Relaxed structures from a DFT study of Bi on Si's site at the intrinsic stacking fault on (111) in SiC (F-43m)

They can include metastable forms, forms that only their symmetry keeps from distorting, and reference structures, such as a clean host or a free molecule. Many lattices were held, and may come from another functional. Learned potentials proposed many of the starting structures, and made any amorphous part.

A periodic cell with the fault and a point defect at one site (1 Bi, 132 C and 131 Si atoms, charge +1), relaxed in r2SCAN:
264
Lattice="9.2362 -5.3325 0 0 10.6651 0 0 0 27.6685" pbc="T T T"
C 4.619 -2.666 1.878
C 7.698 -2.667 1.878
C 0 -0.001 1.878
C 3.08 0 1.878
C 6.159 -0.001 1.878
C 1.541 2.666 1.878
C 4.619 2.666 1.878
C 7.698 2.665 1.878
C 0.001 5.332 1.878
C 3.08 5.332 1.878
C 6.158 5.332 1.878
C 1.54 7.999 1.878
Si 6.158 -3.556 2.501
Si 1.54 -0.889 2.502
Si 4.619 -0.889 2.501
Si 7.698 -0.89 2.501
Si 0.001 1.777 2.501
Si 3.08 1.777 2.502
Si 6.158 1.777 2.501
Si 1.541 4.443 2.501
Si 4.619 4.443 2.502
Si 7.697 4.443 2.501
Si 0.001 7.109 2.501
Si 3.08 7.11 2.501
C 6.159 -3.556 4.386
C 1.54 -0.889 4.388
C 4.619 -0.889 4.387
C 7.698 -0.89 4.388
C 0.001 1.777 4.387
C 3.08 1.777 4.388
C 6.158 1.777 4.387
C 1.541 4.443 4.387
C 4.619 4.443 4.387
C 7.697 4.443 4.387
C 0.001 7.109 4.386
C 3.08 7.11 4.387
Si 7.698 -4.444 5.008
Si 3.08 -1.777 5.009
Si 6.158 -1.778 5.008
Si 1.541 0.888 5.01
Si 4.619 0.888 5.009
Si 7.698 0.888 5.008
Si 0.002 3.554 5.009
Si 3.08 3.554 5.009
Si 6.158 3.554 5.009
Si 1.541 6.221 5.007
Si 4.619 6.221 5.008
Si 0.001 8.887 5.008
C 7.698 -4.444 6.895
C 3.079 -1.777 6.898
C 6.157 -1.778 6.895
C 1.54 0.888 6.899
C 4.619 0.888 6.899
C 7.697 0.889 6.895
C 0.001 3.554 6.898
C 3.08 3.554 6.899
C 6.158 3.554 6.898
C 1.54 6.22 6.895
C 4.619 6.22 6.895
C 0.002 8.887 6.895
Si 7.696 -2.666 7.514
Si 0 -0.001 7.515
Si 3.08 0.001 7.519
Si 6.159 -0.001 7.515
Si 1.541 2.665 7.519
Si 4.618 2.665 7.519
Si 7.699 2.667 7.514
Si -0.001 5.333 7.514
Si 3.08 5.333 7.515
Si 6.16 5.333 7.513
Si 1.541 7.996 7.514
Si 4.619 7.997 7.514
C 7.694 -2.664 9.402
C 0 -0.001 9.406
C 3.079 -0.001 9.413
C 6.159 -0.001 9.406
C 9.233 0.001 9.402
C 1.54 2.666 9.413
C 4.619 2.666 9.413
C 7.701 2.668 9.402
C 3.079 5.333 9.406
C 6.162 5.334 9.402
C 1.541 7.994 9.402
C 4.618 7.994 9.402
Si 6.158 -3.556 10.023
Si 9.229 -3.553 10.018
Si 4.621 -0.898 10.018
Si 7.697 -0.889 10.026
Si 3.079 1.777 10.034
Si 6.166 1.779 10.018
Si 1.534 4.449 10.018
Si 4.625 4.449 10.017
Si 7.698 4.444 10.026
Si 0.001 7.11 10.023
Si 3.079 7.109 10.026
Si 1.538 9.767 10.018
C 6.158 -3.556 11.914
C 9.221 -3.552 11.905
C 4.623 -0.905 11.905
C 7.699 -0.89 11.921
C 6.174 1.781 11.905
C 7.696 4.442 11.921
C 1.528 4.456 11.905
C 4.63 4.456 11.905
C 0.001 7.11 11.914
C 3.079 7.112 11.921
C 1.535 9.76 11.905
C 3.079 1.777 11.956
Si 3.079 -1.777 12.545
Si 6.166 -1.786 12.546
Si 1.5 0.865 12.496
Si 4.658 0.865 12.496
Si 7.708 0.885 12.546
Si 9.229 3.546 12.546
Si 0.001 3.554 12.545
Si 3.079 3.601 12.496
Si 6.157 3.554 12.544
Si 1.537 6.232 12.546
Si 4.622 6.232 12.546
Si 7.687 6.218 12.546
C 3.079 -1.764 14.449
C 6.186 -1.802 14.445
C 1.34 0.773 14.37
C 4.818 0.773 14.37
C 7.732 0.876 14.445
C 0.013 3.548 14.449
C 6.146 3.548 14.449
C 9.209 3.531 14.445
C 3.079 3.786 14.37
C 7.662 6.209 14.446
C 1.533 6.257 14.446
C 4.626 6.257 14.445
Si 6.158 -3.555 15.087
Si 9.167 -3.563 15.086
Si 4.66 -0.946 15.085
Si 7.707 -0.895 15.084
Bi 3.079 1.777 15.107
Si 6.228 1.77 15.085
Si 7.688 4.438 15.084
Si 1.511 4.508 15.086
Si 4.648 4.507 15.086
Si 0 7.11 15.087
Si 3.079 7.12 15.084
Si 1.499 9.719 15.086
C 6.158 -3.555 16.98
C 1.537 -0.886 16.979
C 4.622 -0.886 16.979
C 7.701 -0.892 16.977
C 0.002 1.773 16.979
C 6.157 1.773 16.978
C 1.544 4.445 16.979
C 4.614 4.444 16.979
C 7.694 4.441 16.977
C 0.001 7.11 16.98
C 3.079 7.114 16.977
C 3.079 1.777 17.246
Si 3.08 -1.777 17.615
Si 6.165 -1.781 17.617
Si 7.704 0.884 17.617
Si 0.001 3.554 17.615
Si 6.158 3.554 17.615
Si 9.23 3.552 17.617
Si 1.541 6.229 17.617
Si 4.617 6.229 17.617
Si 7.691 6.216 17.617
Si 1.499 0.865 17.683
Si 4.66 0.865 17.682
Si 3.079 3.602 17.683
C 3.079 -1.775 19.495
C 6.161 -1.778 19.498
C 1.524 0.879 19.541
C 4.634 0.879 19.54
C 7.699 0.886 19.498
C 0.003 3.553 19.496
C 3.079 3.573 19.54
C 6.155 3.553 19.495
C 9.233 3.555 19.498
C 1.542 6.224 19.498
C 4.617 6.224 19.498
C 7.695 6.218 19.498
Si 4.62 -2.664 20.132
Si 7.699 -2.669 20.132
Si 3.079 -0.006 20.15
Si 1.535 2.669 20.15
Si 4.623 2.669 20.15
Si 7.696 2.664 20.132
Si 0.004 5.332 20.132
Si 6.155 5.332 20.132
Si 1.539 8.001 20.132
Si 6.171 -0.008 20.152
Si 3.079 5.348 20.153
Si 9.223 5.325 20.152
C 4.619 -2.665 22.012
C 7.699 -2.668 22.012
C 3.079 -0.002 22.023
C 6.165 -0.004 22.025
C 1.539 2.667 22.023
C 4.62 2.667 22.023
C 7.696 2.665 22.012
C 0.002 5.331 22.012
C 3.079 5.34 22.025
C 6.156 5.331 22.012
C 9.23 5.329 22.025
C 1.54 8 22.012
Si 6.158 -3.556 22.643
Si 7.702 -0.892 22.649
Si 6.16 1.776 22.65
Si 4.619 4.446 22.65
Si 7.693 4.441 22.649
Si 0.001 7.11 22.643
Si 3.079 7.115 22.649
Si 9.235 -3.557 22.65
Si 4.621 -0.89 22.65
Si 3.079 1.777 22.651
Si 1.54 4.446 22.65
Si 1.538 9.775 22.65
C 6.158 -3.556 24.524
C 1.539 -0.89 24.529
C 4.62 -0.89 24.529
C 7.701 -0.891 24.528
C 0 1.776 24.529
C 3.079 1.777 24.529
C 6.159 1.776 24.529
C 1.54 4.444 24.529
C 4.619 4.444 24.529
C 7.695 4.442 24.528
C 0.001 7.109 24.524
C 3.079 7.113 24.528
Si 3.079 -1.777 25.157
Si 6.16 -1.779 25.155
Si 1.54 0.888 25.156
Si 4.619 0.888 25.156
Si 7.699 0.887 25.155
Si 0.002 3.554 25.157
Si 3.08 3.555 25.156
Si 6.157 3.554 25.157
Si 1.54 6.222 25.155
Si 4.619 6.222 25.155
Si 7.696 6.22 25.155
Si -0.001 8.886 25.155
C 7.697 -4.445 27.037
C 3.08 -1.777 27.038
C 6.159 -1.779 27.037
C 1.54 0.888 27.038
C 4.619 0.888 27.038
C 7.699 0.888 27.037
C 0.002 3.554 27.038
C 3.08 3.555 27.037
C 6.158 3.554 27.038
C 1.54 6.222 27.037
C 4.619 6.222 27.037
C 0 8.886 27.037
Si 4.619 -2.666 27.663
Si 7.698 -2.667 27.663
Si 0 -0.001 27.662
Si 3.08 0 27.664
Si 6.159 -0.001 27.662
Si 1.541 2.666 27.663
Si 4.619 2.666 27.664
Si 7.697 2.665 27.663
Si 0.001 5.332 27.663
Si 3.08 5.333 27.663
Si 6.158 5.332 27.663
Si 1.54 7.999 27.663

A periodic cell with the fault and a point defect at one site (1 Bi, 132 C and 131 Si atoms, charge +1), relaxed in r2SCAN:
264
Lattice="9.2362 -5.3325 0 0 10.6651 0 0 0 27.6685" pbc="T T T"
C 4.619 -2.667 1.874
C 7.697 -2.666 1.874
C 0.001 0 1.873
C 3.079 0 1.873
C 6.158 0 1.874
C 1.54 2.666 1.873
C 4.618 2.666 1.874
C 7.697 2.666 1.874
C 0 5.333 1.874
C 3.079 5.333 1.874
C 6.158 5.332 1.874
C 1.54 7.999 1.874
Si 6.158 -3.555 2.496
Si 1.54 -0.889 2.494
Si 4.618 -0.889 2.494
Si 7.697 -0.889 2.496
Si 0.001 1.777 2.494
Si 3.079 1.777 2.494
Si 6.158 1.777 2.496
Si 1.54 4.443 2.494
Si 4.618 4.444 2.496
Si 7.698 4.444 2.494
Si 0 7.11 2.496
Si 3.079 7.11 2.496
C 6.157 -3.555 4.385
C 1.54 -0.889 4.383
C 4.616 -0.888 4.381
C 7.697 -0.889 4.385
C 0 1.777 4.383
C 3.079 1.777 4.383
C 6.158 1.778 4.384
C 1.539 4.442 4.381
C 4.619 4.444 4.384
C 7.699 4.445 4.381
C 0 7.109 4.385
C 3.079 7.109 4.385
Si 7.697 -4.444 5.002
Si 3.079 -1.778 5.002
Si 6.154 -1.776 5
Si 1.54 0.889 5.001
Si 4.618 0.889 5.002
Si 7.697 0.889 5.005
Si 0 3.555 5.002
Si 3.079 3.555 5.001
Si 6.161 3.557 5
Si 1.54 6.217 5
Si 4.618 6.221 5.005
Si 0 8.888 5.001
C 7.697 -4.442 6.893
C 6.149 -1.772 6.888
C 9.235 -1.779 6.893
C 1.54 0.889 6.894
C 4.618 0.891 6.893
C 7.697 0.889 6.898
C 3.081 3.553 6.893
C 6.166 3.56 6.888
C 1.539 6.211 6.888
C 4.618 6.221 6.898
C 0.002 8.887 6.893
C 3.077 8.886 6.893
Si 4.615 -2.665 7.514
Si 7.685 -2.659 7.498
Si 0 0 7.508
Si 3.079 0 7.508
Si 6.155 0.002 7.514
Si 1.54 2.667 7.508
Si 4.63 2.673 7.499
Si 7.7 2.667 7.514
Si -0.001 5.329 7.514
Si 3.08 5.329 7.514
Si 6.16 5.335 7.514
Si 1.539 7.985 7.499
C 7.671 -2.651 9.381
C 0.002 0.001 9.41
C 3.077 0.001 9.41
C 6.151 0.006 9.409
C 9.234 -0.009 9.409
C 1.54 2.664 9.41
C 4.644 2.681 9.381
C 7.705 2.668 9.409
C 3.081 5.324 9.409
C 6.164 5.338 9.409
C 1.54 7.969 9.381
C 4.61 8.001 9.409
Si 9.199 -3.534 9.972
Si 4.617 -0.888 10.034
Si 7.686 -0.882 10.028
Si 3.116 1.799 9.973
Si 6.169 1.783 10.028
Si 1.54 4.442 10.034
Si 7.698 4.444 10.035
Si 4.629 4.451 10.028
Si -0.001 7.097 10.028
Si 3.08 7.097 10.028
Si 6.146 7.116 10.028
Si 1.539 9.734 9.973
C 9.031 -3.436 11.841
C 3.283 1.895 11.841
C 1.539 9.54 11.841
C 4.607 -0.883 11.931
C 7.667 -0.865 11.923
C 9.231 1.74 11.923
C 6.192 1.792 11.923
C 1.54 4.431 11.931
C 7.708 4.45 11.931
C 4.649 4.467 11.923
C 3.083 7.073 11.923
C 6.122 7.125 11.923
Si 6.147 -1.772 12.567
Si 9.194 -1.719 12.564
Bi 1.539 0.889 12.565
Si 4.689 0.896 12.564
Si 7.697 0.889 12.563
Si 9.207 3.489 12.564
Si 3.121 3.613 12.564
Si 6.168 3.561 12.567
Si 1.539 6.209 12.567
Si 4.618 6.222 12.563
Si 7.625 6.229 12.564
Si 3.108 8.822 12.564
C 7.699 -4.44 14.457
C 6.155 -1.776 14.458
C 9.234 -1.781 14.457
C 4.617 0.892 14.457
C 7.697 0.889 14.456
C 3.082 3.552 14.456
C 6.161 3.557 14.458
C 1.54 6.218 14.458
C 4.619 6.221 14.456
C 0.004 8.887 14.457
C 3.075 8.887 14.457
C 1.54 0.889 14.706
Si 6.152 -3.552 15.1
Si 4.618 -0.888 15.1
Si 7.692 -0.885 15.1
Si 6.164 1.78 15.1
Si 1.54 4.443 15.1
Si 4.624 4.447 15.1
Si 7.698 4.444 15.1
Si 0 7.103 15.1
Si 3.08 7.103 15.1
Si 9.198 -3.533 15.16
Si 3.118 1.8 15.16
Si 1.54 9.732 15.16
C 6.156 -3.554 16.986
C 9.223 -3.547 17.024
C 4.616 -0.887 16.988
C 7.696 -0.887 16.986
C 3.094 1.786 17.024
C 6.16 1.778 16.986
C 1.54 4.44 16.988
C 4.62 4.445 16.986
C 7.701 4.446 16.988
C 0 7.108 16.986
C 3.08 7.108 16.986
C 1.54 9.76 17.024
Si 6.157 -1.777 17.619
Si 9.233 -1.769 17.634
Si 1.54 0.889 17.635
Si 4.629 0.887 17.634
Si 7.698 0.889 17.62
Si 9.231 3.547 17.634
Si 3.083 3.564 17.634
Si 6.159 3.556 17.619
Si 1.54 6.22 17.619
Si 4.619 6.221 17.619
Si 7.688 6.22 17.634
Si 3.086 8.88 17.634
C 3.083 -1.78 19.508
C 6.159 -1.778 19.498
C 1.54 0.889 19.508
C 4.623 0.887 19.508
C 7.698 0.889 19.499
C 0.001 3.56 19.507
C 3.08 3.56 19.508
C 6.157 3.554 19.499
C 9.233 3.553 19.507
C 1.541 6.222 19.498
C 4.619 6.221 19.499
C 7.694 6.219 19.507
Si 4.622 -2.668 20.134
Si 7.698 -2.666 20.134
Si 3.082 -0.001 20.136
Si 6.161 -0.002 20.134
Si 1.54 2.669 20.136
Si 4.62 2.667 20.134
Si 7.695 2.665 20.134
Si 0.001 5.336 20.134
Si 3.08 5.336 20.134
Si 6.156 5.331 20.134
Si 9.235 5.331 20.136
Si 1.54 7.998 20.134
C 4.621 -2.667 22.014
C 7.698 -2.666 22.013
C 0 -0.001 22.015
C 3.081 -0.001 22.015
C 6.16 -0.001 22.014
C 1.541 2.667 22.015
C 4.619 2.666 22.013
C 7.696 2.665 22.014
C 0.001 5.334 22.013
C 3.08 5.334 22.014
C 6.157 5.331 22.013
C 1.541 7.999 22.013
Si 6.159 -3.556 22.642
Si 1.54 -0.889 22.642
Si 4.621 -0.89 22.642
Si 7.699 -0.889 22.642
Si 0.001 1.778 22.642
Si 3.08 1.777 22.642
Si 6.158 1.777 22.642
Si 1.541 4.445 22.642
Si 4.618 4.444 22.642
Si 7.697 4.443 22.642
Si 0.001 7.111 22.642
Si 3.08 7.111 22.642
C 6.159 -3.555 24.523
C 1.54 -0.889 24.523
C 4.62 -0.889 24.524
C 7.698 -0.889 24.523
C 0.001 1.777 24.523
C 3.08 1.777 24.523
C 6.158 1.777 24.524
C 1.54 4.444 24.524
C 4.619 4.444 24.523
C 7.697 4.443 24.523
C 0.001 7.11 24.523
C 3.08 7.11 24.523
Si 7.698 -4.444 25.149
Si 3.08 -1.778 25.149
Si 6.159 -1.778 25.149
Si 1.54 0.889 25.149
Si 4.619 0.888 25.149
Si 7.698 0.889 25.149
Si 0.001 3.555 25.149
Si 3.08 3.555 25.149
Si 6.158 3.555 25.149
Si 1.54 6.222 25.149
Si 4.619 6.221 25.149
Si 0.001 8.888 25.149
C 7.697 -4.444 27.033
C 3.08 -1.778 27.033
C 6.158 -1.778 27.033
C 1.54 0.889 27.032
C 4.619 0.888 27.033
C 7.698 0.889 27.033
C 0.001 3.555 27.033
C 3.079 3.555 27.033
C 6.158 3.555 27.033
C 1.54 6.221 27.033
C 4.619 6.221 27.033
C 0.001 8.888 27.033
Si 4.619 -2.667 27.657
Si 7.698 -2.666 27.656
Si 0.001 0 27.656
Si 3.079 0 27.656
Si 6.158 0 27.657
Si 1.54 2.666 27.656
Si 4.619 2.666 27.656
Si 7.698 2.666 27.657
Si 0.001 5.333 27.656
Si 3.079 5.333 27.656
Si 6.158 5.332 27.656
Si 1.54 7.999 27.656

A periodic cell with the fault and a point defect at one site (1 Bi, 132 C and 131 Si atoms, charge +1), relaxed in r2SCAN:
264
Lattice="9.2362 -5.3325 0 0 10.6651 0 0 0 27.6685" pbc="T T T"
Si 4.619 -2.667 0.001
Si 7.698 -2.667 0.003
Si 3.079 -0.001 0.002
Si 6.158 -0.001 0.001
Si 1.539 2.666 0.002
Si 4.617 2.665 0.003
Si 7.696 2.665 0.001
Si 0 5.333 0.001
Si 3.078 5.333 0.001
Si 6.156 5.332 0.001
Si 1.539 7.999 0.003
Si -0.001 10.664 0.002
C 4.618 -2.667 1.883
C 7.697 -2.667 1.884
C 0 -0.001 1.883
C 3.079 -0.001 1.883
C 6.158 -0.001 1.883
C 1.539 2.666 1.883
C 4.617 2.665 1.884
C 7.696 2.665 1.883
C 0 5.333 1.883
C 3.079 5.333 1.883
C 6.157 5.332 1.883
C 1.539 7.999 1.884
Si 6.158 -3.556 2.509
Si 1.539 -0.889 2.509
Si 4.618 -0.889 2.508
Si 7.697 -0.889 2.509
Si 0 1.777 2.509
Si 3.078 1.777 2.509
Si 6.157 1.777 2.508
Si 1.539 4.444 2.508
Si 4.618 4.443 2.509
Si 7.696 4.443 2.508
Si 0 7.11 2.509
Si 3.079 7.11 2.508
C 6.158 -3.556 4.392
C 1.54 -0.889 4.393
C 4.619 -0.89 4.392
C 7.697 -0.89 4.392
C 0.001 1.777 4.393
C 3.079 1.777 4.393
C 6.157 1.777 4.392
C 1.54 4.443 4.392
C 4.618 4.443 4.392
C 7.697 4.443 4.392
C 0 7.11 4.392
C 3.079 7.11 4.392
Si 7.697 -4.445 5.016
Si 3.079 -1.778 5.016
Si 6.158 -1.778 5.015
Si 1.54 0.888 5.017
Si 4.618 0.888 5.016
Si 7.697 0.888 5.015
Si 0 3.554 5.016
Si 3.079 3.554 5.016
Si 6.157 3.554 5.015
Si 1.54 6.221 5.015
Si 4.618 6.221 5.015
Si 0 8.887 5.016
C 7.698 -4.445 6.902
C 3.079 -1.778 6.902
C 6.159 -1.779 6.901
C 1.54 0.888 6.903
C 4.618 0.888 6.902
C 7.698 0.888 6.9
C 0.001 3.554 6.902
C 3.079 3.554 6.902
C 6.158 3.554 6.901
C 1.54 6.221 6.901
C 4.619 6.22 6.9
C 0.001 8.887 6.902
Si 4.619 -2.667 7.521
Si 7.698 -2.668 7.523
Si 0.001 -0.001 7.524
Si 3.079 -0.001 7.524
Si 6.158 -0.001 7.521
Si 1.54 2.665 7.524
Si 4.618 2.665 7.523
Si 7.698 2.665 7.521
Si 0 5.332 7.521
Si 3.08 5.332 7.521
Si 6.158 5.332 7.521
Si 1.54 7.999 7.523
C 4.619 -2.668 9.408
C 7.699 -2.668 9.412
C 0.001 -0.001 9.413
C 3.079 -0.001 9.413
C 6.159 0 9.408
C 1.54 2.665 9.413
C 4.618 2.665 9.412
C 7.698 2.665 9.408
C 0 5.331 9.408
C 3.08 5.331 9.408
C 6.158 5.332 9.408
C 1.54 7.999 9.412
Si 6.157 -3.555 10.028
Si 1.54 -0.889 10.033
Si 4.62 -0.891 10.026
Si 7.697 -0.889 10.028
Si 0.002 1.776 10.033
Si 3.079 1.776 10.033
Si 6.16 1.777 10.028
Si 1.54 4.445 10.027
Si 4.62 4.443 10.028
Si 7.696 4.442 10.027
Si 0.001 7.108 10.028
Si 3.08 7.108 10.028
C 6.156 -3.555 11.917
C 1.54 -0.89 11.928
C 4.622 -0.891 11.915
C 7.696 -0.888 11.917
C 0.001 1.777 11.928
C 3.08 1.777 11.928
C 6.161 1.778 11.916
C 1.54 4.446 11.915
C 4.621 4.444 11.917
C 7.695 4.441 11.915
C 0.001 7.106 11.917
C 3.08 7.106 11.917
Si 6.16 -1.779 12.544
Si 4.628 0.884 12.535
Si 7.698 0.888 12.542
Si 9.23 3.548 12.535
Si 0 3.563 12.535
Si 3.081 3.563 12.535
Si 6.157 3.553 12.544
Si 1.54 6.222 12.544
Si 4.619 6.22 12.542
Si 7.689 6.217 12.535
Si 3.087 8.881 12.535
Si 1.54 0.888 12.552
C 6.158 -1.778 14.443
C 9.233 -1.762 14.427
C 4.636 0.883 14.427
C 7.698 0.888 14.437
C 9.225 3.542 14.427
C 3.084 3.571 14.427
C 6.159 3.554 14.444
C 1.54 6.22 14.444
C 4.619 6.22 14.437
C 7.681 6.215 14.427
C 3.092 8.875 14.427
C 1.54 0.888 14.479
Si 9.197 -3.533 15.015
Si 3.12 1.8 15.015
Si 1.54 9.729 15.015
Si 4.62 -0.89 15.064
Si 7.691 -0.882 15.067
Si 6.169 1.778 15.067
Si 9.234 1.767 15.067
Si 1.54 4.443 15.064
Si 7.697 4.442 15.064
Si 4.626 4.451 15.067
Si 3.083 7.099 15.067
Si 6.148 7.111 15.067
C 9.037 -3.441 16.892
C 3.28 1.892 16.892
C 1.54 9.544 16.892
C 4.61 -0.885 16.967
C 7.672 -0.866 16.967
C 9.229 1.742 16.968
C 6.192 1.787 16.968
C 1.54 4.433 16.967
C 7.706 4.448 16.967
C 4.645 4.466 16.968
C 3.087 7.075 16.968
C 6.125 7.12 16.967
Si 6.152 -1.775 17.602
Si 9.201 -1.718 17.603
Bi 1.54 0.888 17.623
Si 4.689 0.889 17.603
Si 7.698 0.888 17.605
Si 9.203 3.493 17.603
Si 3.115 3.614 17.603
Si 6.165 3.558 17.602
Si 1.54 6.213 17.601
Si 4.619 6.22 17.605
Si 7.627 6.221 17.603
Si 3.114 8.825 17.603
C 7.699 -4.445 19.491
C 3.079 -1.777 19.491
C 6.158 -1.778 19.488
C 4.617 0.887 19.491
C 7.697 0.888 19.492
C 0.002 3.553 19.491
C 3.078 3.553 19.491
C 6.158 3.554 19.488
C 1.54 6.22 19.488
C 4.619 6.22 19.492
C 0.001 8.888 19.491
C 1.54 0.888 19.76
Si 4.624 -2.67 20.131
Si 7.695 -2.666 20.128
Si 6.163 -0.004 20.131
Si 4.621 2.667 20.129
Si 7.692 2.663 20.131
Si 0.001 5.337 20.13
Si 3.079 5.337 20.13
Si 6.153 5.329 20.13
Si 1.54 7.995 20.129
Si 3.12 -0.024 20.194
Si 1.54 2.712 20.193
Si 9.197 5.309 20.193
C 4.621 -2.667 22.012
C 7.698 -2.668 22.01
C 6.159 -0.003 22.012
C 4.617 2.665 22.01
C 7.694 2.665 22.012
C 0.002 5.334 22.012
C 3.078 5.334 22.012
C 6.156 5.33 22.012
C 1.54 8 22.01
C 3.095 -0.01 22.053
C 1.54 2.684 22.053
C 9.22 5.322 22.053
Si 7.7 -0.889 22.646
Si 6.157 1.775 22.646
Si 9.235 1.779 22.646
Si 4.616 4.443 22.646
Si 3.08 7.111 22.646
Si 6.159 7.107 22.646
Si 9.231 -3.553 22.662
Si 4.632 -0.897 22.666
Si 3.084 1.78 22.662
Si 7.684 4.435 22.666
Si 1.54 4.458 22.666
Si 1.54 9.77 22.662
C 6.159 -3.557 24.526
C 9.235 -3.555 24.537
C 4.624 -0.893 24.539
C 7.698 -0.89 24.526
C 3.08 1.778 24.537
C 6.156 1.776 24.527
C 4.617 4.443 24.527
C 7.69 4.439 24.539
C 1.539 4.451 24.539
C 0 7.111 24.527
C 3.079 7.111 24.527
C 1.539 9.774 24.537
Si 3.081 -1.779 25.164
Si 6.162 -1.781 25.164
Si 1.539 0.888 25.164
Si 4.62 0.887 25.164
Si 7.697 0.888 25.158
Si 0 3.557 25.164
Si 3.079 3.557 25.164
Si 6.153 3.552 25.164
Si 9.234 3.553 25.164
Si 1.539 6.226 25.164
Si 4.618 6.221 25.158
Si 7.695 6.219 25.164
C 3.079 -1.778 27.043
C 6.16 -1.779 27.043
C 1.539 0.888 27.043
C 4.618 0.888 27.043
C 7.696 0.888 27.039
C 0 3.555 27.043
C 3.078 3.555 27.043
C 6.155 3.553 27.043
C 9.235 3.554 27.043
C 1.539 6.224 27.043
C 4.618 6.221 27.039
C 7.696 6.22 27.043
